Relaxed surfaces of Zr3TaC4 (Cmmm)

Miller indices refer to the conventional cell with roughly a = 6.6 Å, b = 9.3 Å, c = 3.3 Å. A slab's termination, or an adsorbate's site, needn't be the most stable one. Unless it was free, the lattice is the bulk crystal's, which may come from another functional.

A (010) slab (12 C, 3 Ta and 9 Zr atoms), relaxed in r2SCAN with the first 8 atoms held:
24
Lattice="3.2797 0 0 0 6.5747 0 0 0 26.6457" pbc="T T F"
C 0 3.287 12.137
C 0 0 12.243
Zr 1.64 1.644 12.19
Zr 1.64 4.931 12.19
Ta 0 0 14.508
C 1.64 1.577 14.508
Zr 0 3.287 14.508
C 1.64 4.998 14.508
C 0 0 7.567
Zr 1.64 1.646 7.632
C 0 3.287 7.644
Zr 1.64 4.929 7.632
C 1.64 1.711 9.848
C 1.64 4.864 9.848
Zr 0 0 9.906
Ta 0 3.287 9.892
C 0 0 16.839
Zr 1.64 1.621 16.79
Zr 1.64 4.954 16.79
C 0 3.287 16.914
Ta 0 3.287 18.965
Zr 0 0 19.092
C 1.64 1.729 19.162
C 1.64 4.845 19.162

A (201) slab (20 C, 5 Ta and 15 Zr atoms), relaxed in r2SCAN:
40
Lattice="6.5625 0 0 0.0091 6.5625 0 0 0 24.3814" pbc="T T F"
C 6.515 3.325 7.541
C 3.334 6.51 7.541
Zr 1.641 1.639 7.64
Zr 4.918 1.64 7.612
C 3.323 3.318 7.623
Zr 1.647 4.916 7.612
C 6.521 6.512 7.563
Ta 4.925 4.918 7.76
C 4.887 1.676 9.842
C 1.683 4.884 9.842
C 4.899 4.892 9.812
Zr 0.012 0.012 9.916
Zr 3.274 0.009 9.905
C 1.676 1.674 9.875
Zr 0.013 3.274 9.905
Ta 3.27 3.265 9.902
C 3.257 3.253 12.133
C 0.036 0.036 12.248
C 3.251 0.038 12.191
Ta 1.647 1.644 12.191
Zr 4.928 1.644 12.191
C 0.043 3.251 12.191
Zr 1.651 4.926 12.191
Zr 4.933 4.926 12.191
Ta 0.024 0.024 14.48
Zr 3.28 0.015 14.476
C 1.617 1.615 14.507
C 4.969 1.613 14.54
Zr 0.02 3.28 14.476
Zr 3.281 3.277 14.465
C 1.62 4.967 14.54
C 4.966 4.959 14.569
Ta 4.94 4.933 16.622
Zr 1.652 1.65 16.742
Zr 4.938 1.649 16.769
C 3.344 3.339 16.818
C 6.531 3.341 16.841
Zr 1.656 4.935 16.769
C 3.35 6.527 16.841
C 6.542 6.533 16.758

A (010) slab (8 C, 2 Ta and 6 Zr atoms), relaxed in r2SCAN with the first 8 atoms held:
16
Lattice="3.2797 0 0 0 6.5747 0 0 0 22.0085" pbc="T T F"
C 0 0 6.296
Zr 1.64 1.647 6.384
C 0 3.287 6.378
Zr 1.64 4.928 6.384
Zr 0 0 8.621
C 1.64 1.71 8.621
Ta 0 3.287 8.621
C 1.64 4.864 8.621
Zr 1.64 1.665 10.916
C 0 3.287 10.938
Zr 1.64 4.909 10.916
C 0 0 11.021
Ta 0 0 13.083
Zr 0 3.287 13.211
C 1.64 1.558 13.286
C 1.64 5.016 13.286

A (010) slab (8 C, 2 Ta and 6 Zr atoms), relaxed in r2SCAN with the first 8 atoms held:
16
Lattice="3.2797 0 0 0 6.5747 0 0 0 22.0085" pbc="T T F"
C 1.64 1.557 6.221
C 1.64 5.018 6.221
Zr 0 3.287 6.314
Ta 0 0 6.424
C 0 0 8.516
Zr 1.64 1.644 8.569
C 0 3.287 8.621
Zr 1.64 4.931 8.569
Zr 0 0 10.868
C 1.64 1.708 10.899
Ta 0 3.287 10.872
C 1.64 4.866 10.899
Zr 1.64 1.646 13.124
C 0 3.287 13.127
Zr 1.64 4.929 13.124
C 0 0 13.207

A (010) slab with H added as an adsorbate (16 C, 1 H, 4 Ta and 12 Zr atoms), relaxed in r2SCAN with the first 16 atoms held:
33
Lattice="6.5594 0 0 0 6.5747 0 0 0 22.0085" pbc="T T F"
C 1.64 1.557 6.221
C 4.92 1.557 6.221
C 1.64 5.018 6.221
C 4.92 5.018 6.221
Zr 0 3.287 6.314
Zr 3.28 3.287 6.314
Ta 0 0 6.424
Ta 3.28 0 6.424
C 0 0 8.516
C 3.28 0 8.516
Zr 1.64 1.644 8.569
Zr 4.92 1.644 8.569
C 0 3.287 8.621
C 3.28 3.287 8.621
Zr 1.64 4.931 8.569
Zr 4.92 4.931 8.569
Ta 3.28 3.287 10.832
Zr 0 0.001 10.863
C 1.638 1.704 10.902
C 4.921 1.704 10.902
Ta 0 3.288 10.856
C 1.637 4.869 10.904
C 4.923 4.869 10.904
Zr 3.28 6.573 10.857
Zr 1.667 1.671 13.1
Zr 4.893 1.671 13.1
C 0 3.282 13.133
C 3.28 3.281 13.149
Zr 1.667 4.897 13.103
Zr 4.893 4.897 13.103
C 3.28 6.569 13.207
C 0 6.567 13.256
H 0 0.148 14.368

A (010) slab with H added as an adsorbate (16 C, 1 H, 4 Ta and 12 Zr atoms), relaxed in r2SCAN with the first 16 atoms held:
33
Lattice="6.5594 0 0 0 6.5747 0 0 0 22.0085" pbc="T T F"
C 0 0 6.296
C 3.28 0 6.296
Zr 1.64 1.647 6.384
Zr 4.92 1.647 6.384
C 0 3.287 6.378
C 3.28 3.287 6.378
Zr 1.64 4.928 6.384
Zr 4.92 4.928 6.384
Zr 0 0 8.621
Zr 3.28 0 8.621
C 1.64 1.71 8.621
C 4.92 1.71 8.621
Ta 0 3.287 8.621
Ta 3.28 3.287 8.621
C 1.64 4.864 8.621
C 4.92 4.864 8.621
Zr 1.64 1.669 10.914
Zr 4.92 1.668 10.893
C 0.001 3.292 10.937
C 3.278 3.292 10.937
Zr 1.64 4.906 10.932
Zr 4.92 4.909 10.912
C 0 0.002 11.028
C 3.28 0.002 11.028
Ta 3.321 0.039 13.069
Ta 6.519 0.039 13.069
Zr 3.305 3.263 13.186
Zr 6.534 3.263 13.186
C 1.64 1.574 13.285
C 4.919 1.579 13.271
C 1.64 5.029 13.333
C 4.919 5.039 13.287
H 1.641 4.649 14.393
